Relaxed crystal structures

Cs2LiLuCl6 (Fm-3m), relaxed in r2SCAN0:
{"group": "Fm-3m", "cell": {"a": 10.4}, "sites": [["Cs", "8c", 0.25, 0.25, 0.25], ["Li", "4a", 0, 0, 0], ["Lu", "4b", 0.5, 0.5, 0.5], ["Cl", "24e", 0.2516, 0, 0]]}

Cs2NaLuCl6 (Fm-3m), relaxed in r2SCAN0:
{"group": "Fm-3m", "cell": {"a": 10.661}, "sites": [["Cs", "8c", 0.25, 0.25, 0.25], ["Na", "4a", 0, 0, 0], ["Lu", "4b", 0.5, 0.5, 0.5], ["Cl", "24e", 0.2581, 0, 0]]}

Cs3LuCl6 (Fm-3m), relaxed in r2SCAN0:
{"group": "Fm-3m", "cell": {"a": 11.628}, "sites": [["Cs", "8c", 0.25, 0.25, 0.25], ["Cs", "4a", 0, 0, 0], ["Lu", "4b", 0.5, 0.5, 0.5], ["Cl", "24e", 0.2786, 0, 0]]}

Cs2RbLuCl6 (Fm-3m), relaxed in r2SCAN0:
{"group": "Fm-3m", "cell": {"a": 11.32}, "sites": [["Cs", "8c", 0.25, 0.25, 0.25], ["Rb", "4a", 0, 0, 0], ["Lu", "4b", 0.5, 0.5, 0.5], ["Cl", "24e", 0.2727, 0, 0]]}

Cs2BaCaCl6 (Fm-3m), relaxed in r2SCAN0:
{"group": "Fm-3m", "cell": {"a": 11.362}, "sites": [["Cs", "8c", 0.25, 0.25, 0.25], ["Ba", "4a", 0, 0, 0], ["Ca", "4b", 0.5, 0.5, 0.5], ["Cl", "24e", 0.2623, 0, 0]]}

Cs2NaAcCl6 (Fm-3m), relaxed in r2SCAN0:
{"group": "Fm-3m", "cell": {"a": 11.16}, "sites": [["Cs", "8c", 0.25, 0.25, 0.25], ["Na", "4a", 0, 0, 0], ["Ac", "4b", 0.5, 0.5, 0.5], ["Cl", "24e", 0.2449, 0, 0]]}

CsRb2LuCl6 (Fm-3m), relaxed in r2SCAN0:
{"group": "Fm-3m", "cell": {"a": 11.591}, "sites": [["Rb", "8c", 0.25, 0.25, 0.25], ["Cs", "4a", 0, 0, 0], ["Lu", "4b", 0.5, 0.5, 0.5], ["Cl", "24e", 0.278, 0, 0]]}
